Relaxed surfaces of Cu3VO4 (Pnnm)

Miller indices refer to the conventional cell with roughly a = 5.6 Å, b = 11.2 Å, c = 2.9 Å. A slab's termination, or an adsorbate's site, needn't be the most stable one. Unless it was free, the lattice is the bulk crystal's, which may come from another functional.

A (100) slab with H2O added as an adsorbate (Cu24H2O33V8), relaxed in r2SCAN+U with the first 20 atoms held:
67
Lattice="5.8015 0 0 0 11.1414 0 0 0 24.9985" pbc="T T F"
O 1.446 10.196 6.101
O 4.347 10.196 6.101
O 1.446 6.61 6.334
O 4.349 6.609 6.334
Cu 1.449 8.432 6.33
Cu 4.35 8.431 6.33
Cu 2.896 11.057 6.944
Cu 5.797 11.057 6.944
V 2.896 5.711 7.184
V 5.797 5.707 7.185
O 1.447 4.424 7.265
O 4.346 4.424 7.266
Cu 1.445 2.676 7.749
Cu 4.343 2.676 7.75
O 1.445 0.866 7.999
O 4.346 0.866 8
O 2.892 6.388 8.871
O 5.793 6.387 8.871
Cu 2.896 8.254 8.968
Cu 5.797 8.254 8.968
O 2.899 10.045 9.225
O 5.796 10.044 9.228
V 1.446 0.06 9.744
V 4.346 0.057 9.752
Cu 1.443 5.564 9.952
Cu 4.342 5.573 9.96
O 2.895 1.173 10.381
O 5.798 1.172 10.375
Cu 2.887 2.95 10.68
Cu 5.794 2.947 10.675
O 5.793 4.748 10.936
O 2.891 4.751 10.939
O 1.447 10.349 11.565
O 4.345 10.361 11.578
Cu 1.442 8.546 11.831
Cu 4.347 8.557 11.861
O 1.442 6.751 12.079
O 4.343 6.758 12.082
Cu 0.006 0.03 12.59
Cu 2.877 0.044 12.577
V 5.792 5.629 12.732
V 2.883 5.65 12.735
O 1.437 4.488 13.268
O 4.337 4.514 13.26
Cu 1.452 2.679 13.491
Cu 4.333 2.721 13.488
O 4.351 0.881 13.594
O 1.455 0.838 13.66
O 2.891 6.472 14.478
O 5.793 6.46 14.479
Cu 5.772 8.281 14.588
Cu 3.009 8.278 14.706
O 0.001 10.043 14.968
O 3.086 10.009 15.246
V 4.331 0.228 15.331
V 1.422 0.043 15.459
Cu 1.424 5.559 15.506
Cu 4.336 5.572 15.516
O 2.843 1.205 16.053
Cu 5.635 2.933 16.097
Cu 2.917 3.009 16.072
O 5.641 1.095 16.226
O 5.774 4.696 16.355
O 2.876 4.761 16.385
O 1.399 10.375 17.491
H 2.279 10.035 17.687
H 1.268 0.003 18.058

A (100) slab with H2O added as an adsorbate (Cu24H2O33V8), relaxed in r2SCAN+U with the first 20 atoms held:
67
Lattice="5.8015 0 0 0 11.1414 0 0 0 24.9985" pbc="T T F"
O 1.446 10.196 6.101
O 4.347 10.196 6.101
O 1.446 6.61 6.334
O 4.349 6.609 6.334
Cu 1.449 8.432 6.33
Cu 4.35 8.431 6.33
Cu 2.896 11.057 6.944
Cu 5.797 11.057 6.944
V 2.896 5.711 7.184
V 5.797 5.707 7.185
O 1.447 4.424 7.265
O 4.346 4.424 7.266
Cu 1.445 2.676 7.749
Cu 4.343 2.676 7.75
O 1.445 0.866 7.999
O 4.346 0.866 8
O 2.892 6.388 8.871
O 5.793 6.387 8.871
Cu 2.896 8.254 8.968
Cu 5.797 8.254 8.968
O 2.897 10.049 9.229
O 5.796 10.048 9.23
V 1.445 0.075 9.716
V 4.345 0.069 9.722
Cu 1.444 5.561 9.964
Cu 4.345 5.567 9.969
O 2.894 1.168 10.4
O 5.798 1.168 10.399
Cu 2.894 2.947 10.702
Cu 5.793 2.948 10.7
O 2.895 4.748 10.947
O 5.797 4.748 10.948
O 1.445 10.332 11.556
O 4.344 10.34 11.563
Cu 1.446 8.532 11.805
Cu 4.342 8.542 11.829
O 1.447 6.746 12.071
O 4.347 6.753 12.08
Cu 0.008 0.02 12.539
Cu 2.881 0.016 12.539
V 0.001 5.658 12.767
V 2.892 5.656 12.764
O 1.447 4.49 13.279
O 4.348 4.517 13.269
Cu 1.451 2.681 13.518
Cu 4.341 2.725 13.466
O 4.341 0.879 13.573
O 1.446 0.814 13.67
O 2.899 6.468 14.479
O 5.798 6.473 14.479
Cu 2.96 8.282 14.687
Cu 5.725 8.287 14.693
O 2.964 10.028 15.181
O 5.709 10.041 15.15
V 4.34 0.24 15.265
V 1.427 0.078 15.399
Cu 1.451 5.539 15.541
Cu 4.352 5.537 15.541
O 5.775 1.125 16.108
Cu 2.901 2.927 16.146
O 2.914 1.105 16.153
Cu 0.007 2.941 16.151
O 0 4.702 16.407
O 2.903 4.691 16.399
H 2.06 9.568 17.357
O 1.467 10.324 17.46
H 1.987 10.979 17.944

A (100) slab with H2O added as an adsorbate (Cu24H2O33V8), relaxed in r2SCAN+U with the first 20 atoms held:
67
Lattice="5.8015 0 0 0 11.1414 0 0 0 24.9985" pbc="T T F"
O 1.446 10.196 6.101
O 4.347 10.196 6.101
O 1.446 6.61 6.334
O 4.349 6.609 6.334
Cu 1.449 8.432 6.33
Cu 4.35 8.431 6.33
Cu 2.896 11.057 6.944
Cu 5.797 11.057 6.944
V 2.896 5.711 7.184
V 5.797 5.707 7.185
O 1.447 4.424 7.265
O 4.346 4.424 7.266
Cu 1.445 2.676 7.749
Cu 4.343 2.676 7.75
O 1.445 0.866 7.999
O 4.346 0.866 8
O 2.892 6.388 8.871
O 5.793 6.387 8.871
Cu 2.896 8.254 8.968
Cu 5.797 8.254 8.968
O 2.896 10.048 9.221
O 5.796 10.048 9.221
V 1.445 0.067 9.715
V 4.346 0.063 9.723
Cu 1.444 5.561 9.965
Cu 4.345 5.566 9.969
O 2.894 1.16 10.403
O 5.798 1.16 10.403
Cu 2.892 2.942 10.694
Cu 5.794 2.941 10.695
O 2.895 4.743 10.944
O 5.796 4.742 10.944
O 1.445 10.311 11.548
O 4.345 10.319 11.552
Cu 1.443 8.511 11.804
Cu 4.343 8.519 11.824
O 1.446 6.727 12.09
O 4.347 6.732 12.098
Cu 0.009 11.136 12.534
Cu 2.88 11.138 12.532
V 0 5.627 12.77
V 2.892 5.628 12.771
O 1.447 4.454 13.269
O 4.347 4.481 13.263
Cu 1.448 2.649 13.516
Cu 4.348 2.693 13.483
O 4.343 0.845 13.568
O 1.445 0.784 13.677
O 2.896 6.419 14.497
O 5.799 6.417 14.497
Cu 2.954 8.23 14.716
Cu 5.737 8.23 14.706
O 5.728 9.987 15.143
O 2.973 9.984 15.171
V 4.349 0.183 15.251
V 1.448 0.019 15.389
Cu 1.446 5.478 15.548
Cu 4.349 5.479 15.548
O 2.938 1.045 16.149
Cu 2.914 2.864 16.147
Cu 5.789 2.859 16.148
O 5.759 1.036 16.163
O 2.898 4.628 16.4
O 5.799 4.621 16.399
O 1.43 10.364 17.473
H 2.254 10.697 17.85
H 0.736 10.917 17.854

A (100) slab with H2O added as an adsorbate (Cu24H2O33V8), relaxed in r2SCAN+U with the first 20 atoms held:
67
Lattice="5.8015 0 0 0 11.1414 0 0 0 24.9985" pbc="T T F"
O 1.446 10.196 6.101
O 4.347 10.196 6.101
O 1.446 6.61 6.334
O 4.349 6.609 6.334
Cu 1.449 8.432 6.33
Cu 4.35 8.431 6.33
Cu 2.896 11.057 6.944
Cu 5.797 11.057 6.944
V 2.896 5.711 7.184
V 5.797 5.707 7.185
O 1.447 4.424 7.265
O 4.346 4.424 7.266
Cu 1.445 2.676 7.749
Cu 4.343 2.676 7.75
O 1.445 0.866 7.999
O 4.346 0.866 8
O 2.892 6.388 8.871
O 5.793 6.387 8.871
Cu 2.896 8.254 8.968
Cu 5.797 8.254 8.968
O 2.898 10.045 9.243
O 5.792 10.044 9.243
V 1.442 0.073 9.729
V 4.345 0.062 9.748
Cu 1.444 5.562 9.947
Cu 4.348 5.573 9.958
O 2.891 1.169 10.392
O 5.798 1.174 10.384
Cu 2.889 2.945 10.682
Cu 5.797 2.95 10.686
O 2.897 4.744 10.928
O 5.799 4.75 10.935
O 1.441 10.353 11.577
O 4.343 10.379 11.606
Cu 1.451 8.554 11.832
Cu 4.337 8.573 11.876
O 1.45 6.758 12.042
O 4.35 6.769 12.055
Cu 0.023 0.039 12.595
Cu 2.855 0.06 12.587
V 2.89 5.647 12.711
V 0.008 5.665 12.733
O 1.445 4.495 13.262
O 4.357 4.543 13.25
Cu 1.454 2.674 13.493
Cu 4.345 2.757 13.477
O 4.328 0.914 13.583
O 1.443 0.831 13.694
O 0.003 6.536 14.442
O 2.898 6.478 14.426
Cu 5.757 8.363 14.602
Cu 3.038 8.269 14.655
O 5.741 10.127 15.06
V 4.437 0.384 15.301
Cu 1.448 5.617 15.508
Cu 4.348 5.628 15.506
O 3.12 9.94 15.471
V 1.395 0.066 15.687
O 2.948 1.221 15.963
Cu 2.955 3.034 16.023
Cu 5.725 3.051 16.138
O 5.727 1.237 16.236
O 2.903 4.781 16.376
O 5.793 4.81 16.38
H 2.984 9.742 16.426
O 1.569 10.412 17.357
H 1.079 10.745 18.114

A (100) slab with H2O added as an adsorbate (Cu24H2O33V8), relaxed in r2SCAN+U with the first 20 atoms held:
67
Lattice="5.8015 0 0 0 11.1414 0 0 0 24.9985" pbc="T T F"
O 1.446 10.196 6.101
O 4.347 10.196 6.101
O 1.446 6.61 6.334
O 4.349 6.609 6.334
Cu 1.449 8.432 6.33
Cu 4.35 8.431 6.33
Cu 2.896 11.057 6.944
Cu 5.797 11.057 6.944
V 2.896 5.711 7.184
V 5.797 5.707 7.185
O 1.447 4.424 7.265
O 4.346 4.424 7.266
Cu 1.445 2.676 7.749
Cu 4.343 2.676 7.75
O 1.445 0.866 7.999
O 4.346 0.866 8
O 2.892 6.388 8.871
O 5.793 6.387 8.871
Cu 2.896 8.254 8.968
Cu 5.797 8.254 8.968
O 2.896 10.045 9.238
O 5.797 10.046 9.225
V 1.442 0.069 9.726
V 4.348 0.058 9.748
Cu 1.442 5.562 9.954
Cu 4.345 5.572 9.963
O 0 1.171 10.389
O 2.891 1.169 10.388
Cu 2.89 2.947 10.675
Cu 5.794 2.949 10.682
O 2.893 4.744 10.933
O 5.795 4.749 10.938
O 1.437 10.345 11.572
O 4.355 10.357 11.574
Cu 1.446 8.542 11.826
Cu 4.341 8.552 11.835
O 1.448 6.748 12.063
O 4.342 6.754 12.068
Cu 0.026 0.015 12.583
Cu 2.848 0.07 12.554
V 2.885 5.634 12.737
V 0.001 5.656 12.745
O 1.442 4.476 13.263
O 4.348 4.527 13.255
O 4.342 0.914 13.529
Cu 4.346 2.748 13.471
Cu 1.433 2.665 13.553
O 1.403 0.821 13.77
O 2.897 6.443 14.469
O 5.793 6.471 14.468
Cu 2.97 8.253 14.604
Cu 5.743 8.286 14.652
O 2.994 10.008 15.031
V 4.342 0.17 15.15
O 5.741 10.045 15.095
Cu 1.451 5.555 15.533
Cu 4.342 5.572 15.527
V 1.527 11.074 15.603
O 2.998 1.092 16.081
Cu 2.98 2.922 16.118
Cu 5.735 3.044 16.17
O 5.735 1.184 16.254
O 2.909 4.686 16.373
O 5.786 4.795 16.433
H 5.772 0.901 17.182
O 1.344 10.48 17.337
H 2.131 10.468 17.89

A (100) slab with H2O added as an adsorbate (Cu24H2O33V8), relaxed in r2SCAN+U with the first 20 atoms held:
67
Lattice="5.8015 0 0 0 11.1414 0 0 0 24.9985" pbc="T T F"
O 1.446 10.196 6.101
O 4.347 10.196 6.101
O 1.446 6.61 6.334
O 4.349 6.609 6.334
Cu 1.449 8.432 6.33
Cu 4.35 8.431 6.33
Cu 2.896 11.057 6.944
Cu 5.797 11.057 6.944
V 2.896 5.711 7.184
V 5.797 5.707 7.185
O 1.447 4.424 7.265
O 4.346 4.424 7.266
Cu 1.445 2.676 7.749
Cu 4.343 2.676 7.75
O 1.445 0.866 7.999
O 4.346 0.866 8
O 2.892 6.388 8.871
O 5.793 6.387 8.871
Cu 2.896 8.254 8.968
Cu 5.797 8.254 8.968
O 2.896 10.048 9.225
O 5.796 10.048 9.225
V 1.445 0.071 9.716
V 4.345 0.066 9.725
Cu 1.444 5.563 9.966
Cu 4.344 5.568 9.971
O 2.894 1.166 10.399
O 5.798 1.166 10.399
Cu 2.892 2.946 10.699
Cu 5.793 2.946 10.7
O 2.894 4.747 10.948
O 5.796 4.747 10.949
O 1.445 10.323 11.551
O 4.344 10.33 11.554
Cu 1.442 8.523 11.805
Cu 4.343 8.53 11.819
O 1.445 6.738 12.085
O 4.346 6.743 12.092
Cu 0.01 0.009 12.537
Cu 2.878 0.008 12.536
V 2.891 5.642 12.771
V 5.8 5.643 12.77
O 1.445 4.474 13.276
O 4.346 4.499 13.27
Cu 1.446 2.667 13.519
Cu 4.346 2.708 13.466
O 4.343 0.859 13.566
O 1.443 0.802 13.678
O 2.895 6.447 14.492
O 5.797 6.446 14.493
Cu 2.945 8.258 14.721
Cu 5.74 8.258 14.718
V 4.344 0.193 15.245
O 2.96 10.01 15.183
O 5.732 10.011 15.176
V 1.445 0.067 15.406
Cu 1.446 5.514 15.548
Cu 4.35 5.515 15.546
O 2.95 1.085 16.145
O 5.742 1.082 16.144
Cu 2.915 2.906 16.149
Cu 5.788 2.902 16.153
O 2.899 4.669 16.402
O 5.798 4.665 16.405
O 1.443 10.478 17.514
H 2.213 10.948 17.86
H 0.681 10.95 17.873

A (100) slab with H2O added as an adsorbate (Cu24H2O33V8), relaxed in r2SCAN+U with the first 20 atoms held:
67
Lattice="5.8015 0 0 0 11.1414 0 0 0 24.9985" pbc="T T F"
O 1.446 10.196 6.101
O 4.347 10.196 6.101
O 1.446 6.61 6.334
O 4.349 6.609 6.334
Cu 1.449 8.432 6.33
Cu 4.35 8.431 6.33
Cu 2.896 11.057 6.944
Cu 5.797 11.057 6.944
V 2.896 5.711 7.184
V 5.797 5.707 7.185
O 1.447 4.424 7.265
O 4.346 4.424 7.266
Cu 1.445 2.676 7.749
Cu 4.343 2.676 7.75
O 1.445 0.866 7.999
O 4.346 0.866 8
O 2.892 6.388 8.871
O 5.793 6.387 8.871
Cu 2.896 8.254 8.968
Cu 5.797 8.254 8.968
O 2.898 10.046 9.224
O 5.796 10.044 9.227
V 1.445 0.06 9.745
V 4.346 0.057 9.752
Cu 1.443 5.565 9.954
Cu 4.342 5.574 9.963
O 2.895 1.174 10.381
O 5.797 1.172 10.375
Cu 5.794 2.948 10.678
Cu 2.888 2.951 10.683
O 5.795 4.749 10.939
O 2.892 4.752 10.941
O 1.447 10.347 11.562
O 4.343 10.359 11.577
Cu 1.443 8.543 11.825
Cu 4.346 8.556 11.864
O 1.442 6.75 12.08
O 4.344 6.759 12.091
Cu 0.005 0.026 12.587
Cu 2.876 0.044 12.575
V 2.883 5.649 12.741
V 5.794 5.63 12.738
O 1.44 4.486 13.27
O 4.339 4.514 13.26
Cu 1.45 2.676 13.485
Cu 4.334 2.721 13.484
O 4.35 0.881 13.589
O 1.453 0.835 13.657
O 2.887 6.468 14.486
O 5.8 6.455 14.486
Cu 5.771 8.277 14.59
Cu 3.008 8.275 14.715
O 0 10.042 14.957
O 3.086 10.008 15.247
V 4.337 0.231 15.328
V 1.422 0.034 15.454
Cu 1.428 5.552 15.51
Cu 4.34 5.563 15.524
O 2.84 1.197 16.049
Cu 5.65 2.925 16.108
Cu 2.919 2.999 16.08
O 5.645 1.089 16.232
O 5.784 4.688 16.362
O 2.875 4.752 16.391
O 1.408 10.328 17.468
H 2.275 9.929 17.612
H 1.339 11.071 18.079

A (100) slab with NH3 added as an adsorbate (Cu24H3NO32V8), relaxed in r2SCAN+U with the first 20 atoms held:
68
Lattice="5.8015 0 0 0 11.1414 0 0 0 24.9985" pbc="T T F"
O 1.446 10.196 6.101
O 4.347 10.196 6.101
O 1.446 6.61 6.334
O 4.349 6.609 6.334
Cu 1.449 8.432 6.33
Cu 4.35 8.431 6.33
Cu 2.896 11.057 6.944
Cu 5.797 11.057 6.944
V 2.896 5.711 7.184
V 5.797 5.707 7.185
O 1.447 4.424 7.265
O 4.346 4.424 7.266
Cu 1.445 2.676 7.749
Cu 4.343 2.676 7.75
O 1.445 0.866 7.999
O 4.346 0.866 8
O 2.892 6.388 8.871
O 5.793 6.387 8.871
Cu 2.896 8.254 8.968
Cu 5.797 8.254 8.968
O 2.895 10.048 9.229
O 5.798 10.048 9.228
V 1.444 0.067 9.725
V 4.346 0.072 9.717
Cu 1.444 5.568 9.969
Cu 4.344 5.561 9.962
O 2.898 1.167 10.398
O 5.794 1.166 10.398
Cu 2.894 2.946 10.696
Cu 5.791 2.946 10.697
O 2.895 4.746 10.946
O 5.795 4.747 10.946
O 1.444 10.339 11.567
O 4.346 10.326 11.555
Cu 1.442 8.539 11.836
Cu 4.343 8.526 11.802
O 1.445 6.749 12.086
O 4.346 6.74 12.074
Cu 2.913 0.013 12.546
Cu 5.777 0.011 12.546
V 2.901 5.646 12.764
V 5.79 5.646 12.763
O 1.446 4.512 13.27
O 4.347 4.477 13.277
Cu 1.444 2.723 13.48
Cu 4.347 2.665 13.514
O 1.442 0.879 13.564
O 4.345 0.801 13.684
O 2.898 6.46 14.483
O 5.795 6.46 14.482
Cu 0.066 8.274 14.684
Cu 2.819 8.274 14.685
O 0.077 10.025 15.158
O 2.81 10.024 15.163
V 1.441 0.239 15.251
V 4.341 0.046 15.438
Cu 1.448 5.526 15.54
Cu 4.349 5.521 15.535
O 0.021 1.09 16.149
O 2.869 1.098 16.135
Cu 0.016 2.913 16.142
Cu 2.885 2.919 16.145
O 2.899 4.683 16.405
O 5.799 4.678 16.401
H 4.978 9.503 17.504
N 4.351 10.299 17.474
H 3.43 9.991 17.763
H 4.682 10.994 18.133

A (100) slab with NH3 added as an adsorbate (Cu24H3NO32V8), relaxed in r2SCAN+U with the first 20 atoms held:
68
Lattice="5.8015 0 0 0 11.1414 0 0 0 24.9985" pbc="T T F"
O 1.446 10.196 6.101
O 4.347 10.196 6.101
O 1.446 6.61 6.334
O 4.349 6.609 6.334
Cu 1.449 8.432 6.33
Cu 4.35 8.431 6.33
Cu 2.896 11.057 6.944
Cu 5.797 11.057 6.944
V 2.896 5.711 7.184
V 5.797 5.707 7.185
O 1.447 4.424 7.265
O 4.346 4.424 7.266
Cu 1.445 2.676 7.749
Cu 4.343 2.676 7.75
O 1.445 0.866 7.999
O 4.346 0.866 8
O 2.892 6.388 8.871
O 5.793 6.387 8.871
Cu 2.896 8.254 8.968
Cu 5.797 8.254 8.968
O 2.894 10.045 9.22
O 5.799 10.045 9.221
V 1.444 0.051 9.746
V 4.345 0.065 9.728
Cu 1.444 5.57 9.966
Cu 4.344 5.561 9.958
O 2.898 1.164 10.389
O 5.793 1.163 10.388
Cu 2.892 2.939 10.708
Cu 5.793 2.938 10.708
O 2.895 4.744 10.942
O 5.794 4.744 10.942
O 4.345 10.322 11.55
O 1.445 10.341 11.566
Cu 4.344 8.525 11.827
Cu 1.44 8.539 11.854
O 1.444 6.743 12.092
O 4.345 6.737 12.087
Cu 2.925 0.011 12.563
Cu 5.764 0.007 12.567
V 2.899 5.633 12.75
V 5.788 5.628 12.75
O 1.444 4.501 13.264
O 4.344 4.47 13.273
Cu 1.445 2.704 13.397
Cu 4.344 2.652 13.464
O 1.443 0.866 13.568
O 4.344 0.811 13.663
O 5.799 6.446 14.488
O 2.893 6.45 14.487
Cu 0.065 8.263 14.66
Cu 2.816 8.266 14.679
O 0.055 10.012 15.13
V 1.438 0.187 15.24
O 2.83 10.013 15.162
V 4.34 0.064 15.526
Cu 1.448 5.546 15.53
Cu 4.345 5.541 15.537
O 0.051 1.134 16.112
O 2.828 1.152 16.081
Cu 0.011 2.954 16.147
Cu 2.883 2.965 16.144
O 0.003 4.719 16.407
O 2.89 4.725 16.418
N 4.349 10.402 17.569
H 5.068 9.694 17.678
H 3.461 9.98 17.814
H 4.538 0.012 18.226

A (100) slab with NH3 added as an adsorbate (Cu24H3NO32V8), relaxed in r2SCAN+U with the first 20 atoms held:
68
Lattice="5.8015 0 0 0 11.1414 0 0 0 24.9985" pbc="T T F"
O 1.446 10.196 6.101
O 4.347 10.196 6.101
O 1.446 6.61 6.334
O 4.349 6.609 6.334
Cu 1.449 8.432 6.33
Cu 4.35 8.431 6.33
Cu 2.896 11.057 6.944
Cu 5.797 11.057 6.944
V 2.896 5.711 7.184
V 5.797 5.707 7.185
O 1.447 4.424 7.265
O 4.346 4.424 7.266
Cu 1.445 2.676 7.749
Cu 4.343 2.676 7.75
O 1.445 0.866 7.999
O 4.346 0.866 8
O 2.892 6.388 8.871
O 5.793 6.387 8.871
Cu 2.896 8.254 8.968
Cu 5.797 8.254 8.968
O 2.898 10.048 9.227
O 5.799 10.05 9.216
V 1.447 0.068 9.721
V 4.349 0.069 9.72
Cu 1.442 5.565 9.971
Cu 4.341 5.565 9.97
O 2.898 1.168 10.397
O 5.799 1.169 10.401
Cu 2.891 2.946 10.711
Cu 5.792 2.947 10.71
O 2.89 4.75 10.957
O 5.791 4.75 10.956
O 1.441 10.327 11.548
O 4.36 10.324 11.543
Cu 1.433 8.527 11.805
Cu 4.348 8.527 11.806
O 1.439 6.743 12.091
O 4.339 6.743 12.092
Cu 2.908 0.011 12.525
Cu 0.002 11.14 12.524
V 2.889 5.654 12.778
V 5.788 5.65 12.777
O 1.44 4.493 13.286
O 4.338 4.492 13.283
Cu 1.469 2.692 13.447
Cu 4.331 2.69 13.459
O 1.45 0.844 13.632
O 4.363 0.838 13.621
O 2.882 6.46 14.5
O 5.785 6.465 14.489
Cu 0.006 8.277 14.728
Cu 2.899 8.278 14.724
O 0.028 10.021 15.233
O 2.916 10.032 15.191
V 1.473 0.164 15.312
V 4.396 0.177 15.323
Cu 1.429 5.511 15.548
Cu 4.329 5.54 15.55
Cu 2.994 2.876 16.101
O 0.047 1.058 16.214
O 2.936 1.052 16.195
O 2.889 4.637 16.415
O 5.761 4.715 16.43
Cu 0.054 2.895 16.478
H 1.711 3.726 18.183
N 1.009 3.011 18.372
H 1.468 2.184 18.735
H 0.371 3.374 19.069

A (100) slab with NH3 added as an adsorbate (Cu24H3NO32V8), relaxed in r2SCAN+U with the first 20 atoms held:
68
Lattice="5.8015 0 0 0 11.1414 0 0 0 24.9985" pbc="T T F"
O 1.446 10.196 6.101
O 4.347 10.196 6.101
O 1.446 6.61 6.334
O 4.349 6.609 6.334
Cu 1.449 8.432 6.33
Cu 4.35 8.431 6.33
Cu 2.896 11.057 6.944
Cu 5.797 11.057 6.944
V 2.896 5.711 7.184
V 5.797 5.707 7.185
O 1.447 4.424 7.265
O 4.346 4.424 7.266
Cu 1.445 2.676 7.749
Cu 4.343 2.676 7.75
O 1.445 0.866 7.999
O 4.346 0.866 8
O 2.892 6.388 8.871
O 5.793 6.387 8.871
Cu 2.896 8.254 8.968
Cu 5.797 8.254 8.968
O 2.896 10.049 9.221
O 5.797 10.049 9.221
V 1.445 0.068 9.713
V 4.346 0.069 9.713
Cu 1.444 5.561 9.971
Cu 4.344 5.56 9.971
O 2.896 1.159 10.408
O 5.797 1.158 10.409
Cu 2.89 2.941 10.701
Cu 5.795 2.94 10.701
O 2.894 4.74 10.944
O 5.795 4.739 10.943
O 1.445 10.312 11.546
O 4.345 10.314 11.547
Cu 1.443 8.511 11.793
Cu 4.342 8.514 11.791
O 1.446 6.728 12.071
O 4.345 6.733 12.076
Cu 2.895 11.132 12.522
Cu 5.796 11.134 12.521
V 2.896 5.647 12.783
V 5.794 5.646 12.782
O 1.445 4.481 13.271
O 4.345 4.483 13.267
Cu 1.444 2.683 13.494
Cu 4.345 2.69 13.515
O 1.444 0.82 13.622
O 4.342 0.823 13.622
O 0.002 6.453 14.473
O 2.886 6.454 14.476
Cu 0.015 8.265 14.741
Cu 2.87 8.264 14.748
V 1.447 0.162 15.315
V 4.348 0.156 15.31
O 2.896 10.009 15.26
O 5.8 10.009 15.262
Cu 1.442 5.489 15.533
Cu 4.344 5.578 15.614
O 2.901 1.066 16.163
O 5.797 1.068 16.16
Cu 2.904 2.89 16.175
Cu 5.796 2.893 16.183
O 0 4.657 16.425
O 2.886 4.652 16.42
N 4.346 7.213 17.429
H 4.373 8.209 17.622
H 3.528 6.825 17.886
H 5.149 6.786 17.878

A (100) slab with NH3 added as an adsorbate (Cu24H3NO32V8), relaxed in r2SCAN+U with the first 20 atoms held:
68
Lattice="5.8015 0 0 0 11.1414 0 0 0 24.9985" pbc="T T F"
O 1.446 10.196 6.101
O 4.347 10.196 6.101
O 1.446 6.61 6.334
O 4.349 6.609 6.334
Cu 1.449 8.432 6.33
Cu 4.35 8.431 6.33
Cu 2.896 11.057 6.944
Cu 5.797 11.057 6.944
V 2.896 5.711 7.184
V 5.797 5.707 7.185
O 1.447 4.424 7.265
O 4.346 4.424 7.266
Cu 1.445 2.676 7.749
Cu 4.343 2.676 7.75
O 1.445 0.866 7.999
O 4.346 0.866 8
O 2.892 6.388 8.871
O 5.793 6.387 8.871
Cu 2.896 8.254 8.968
Cu 5.797 8.254 8.968
O 2.897 10.046 9.238
O 5.796 10.046 9.234
V 1.444 0.072 9.718
V 4.347 0.062 9.739
Cu 1.442 5.56 9.953
Cu 4.345 5.571 9.963
O 2.891 1.167 10.391
O 5.801 1.166 10.398
Cu 2.89 2.946 10.667
Cu 5.795 2.947 10.68
O 2.894 4.741 10.928
O 5.795 4.745 10.934
O 1.444 10.338 11.573
O 4.344 10.355 11.582
Cu 1.455 8.534 11.815
Cu 4.334 8.548 11.832
O 1.448 6.74 12.052
O 4.344 6.751 12.065
Cu 0.03 0.021 12.571
Cu 2.854 0.052 12.558
V 2.885 5.629 12.739
V 0.003 5.655 12.748
O 1.443 4.465 13.259
O 4.349 4.523 13.251
O 4.36 0.913 13.542
Cu 4.356 2.748 13.507
Cu 1.435 2.655 13.565
O 1.419 0.802 13.77
O 2.89 6.433 14.459
O 0.002 6.469 14.458
Cu 2.971 8.247 14.54
Cu 5.739 8.274 14.694
O 3.014 10.01 14.932
V 4.354 0.158 15.153
O 5.743 10.019 15.207
Cu 1.457 5.537 15.531
Cu 4.341 5.555 15.535
V 1.559 11.047 15.597
O 3.006 1.029 16.147
Cu 2.996 2.871 16.136
Cu 5.743 3.064 16.142
O 5.768 1.204 16.212
O 2.904 4.64 16.365
O 5.797 4.805 16.459
H 5.801 0.95 17.147
N 1.443 10.353 17.358
H 0.769 9.66 17.656
H 2.106 10.565 18.093

A (100) slab with NH3 added as an adsorbate (Cu24H3NO32V8), relaxed in r2SCAN+U with the first 20 atoms held:
68
Lattice="5.8015 0 0 0 11.1414 0 0 0 24.9985" pbc="T T F"
O 1.446 10.196 6.101
O 4.347 10.196 6.101
O 1.446 6.61 6.334
O 4.349 6.609 6.334
Cu 1.449 8.432 6.33
Cu 4.35 8.431 6.33
Cu 2.896 11.057 6.944
Cu 5.797 11.057 6.944
V 2.896 5.711 7.184
V 5.797 5.707 7.185
O 1.447 4.424 7.265
O 4.346 4.424 7.266
Cu 1.445 2.676 7.749
Cu 4.343 2.676 7.75
O 1.445 0.866 7.999
O 4.346 0.866 8
O 2.892 6.388 8.871
O 5.793 6.387 8.871
Cu 2.896 8.254 8.968
Cu 5.797 8.254 8.968
O 2.897 10.048 9.229
O 5.796 10.048 9.229
V 1.445 0.073 9.716
V 4.346 0.067 9.725
Cu 1.444 5.561 9.964
Cu 4.344 5.568 9.97
O 2.894 1.167 10.399
O 5.798 1.167 10.399
Cu 2.892 2.946 10.703
Cu 5.793 2.946 10.702
O 2.894 4.748 10.949
O 5.795 4.747 10.948
O 1.445 10.326 11.554
O 4.345 10.338 11.563
Cu 1.442 8.526 11.802
Cu 4.343 8.538 11.829
O 1.445 6.741 12.075
O 4.346 6.748 12.085
Cu 0.013 0.012 12.543
Cu 2.876 0.012 12.543
V 0 5.648 12.766
V 2.889 5.649 12.767
O 1.445 4.479 13.278
O 4.346 4.512 13.271
Cu 1.447 2.667 13.51
Cu 4.345 2.723 13.46
O 4.344 0.879 13.559
O 1.443 0.802 13.682
O 2.894 6.462 14.483
O 5.797 6.462 14.483
Cu 2.962 8.275 14.694
Cu 5.724 8.276 14.691
V 4.346 0.238 15.245
O 2.977 10.027 15.165
O 5.714 10.027 15.167
V 1.447 0.056 15.438
Cu 1.446 5.527 15.543
Cu 4.348 5.53 15.544
O 2.925 1.103 16.137
O 5.769 1.107 16.132
Cu 2.908 2.923 16.157
Cu 5.79 2.927 16.158
O 2.897 4.689 16.412
O 5.797 4.691 16.416
H 0.919 9.451 17.496
N 1.446 10.316 17.477
H 2.385 10.125 17.804
H 1.009 10.974 18.113
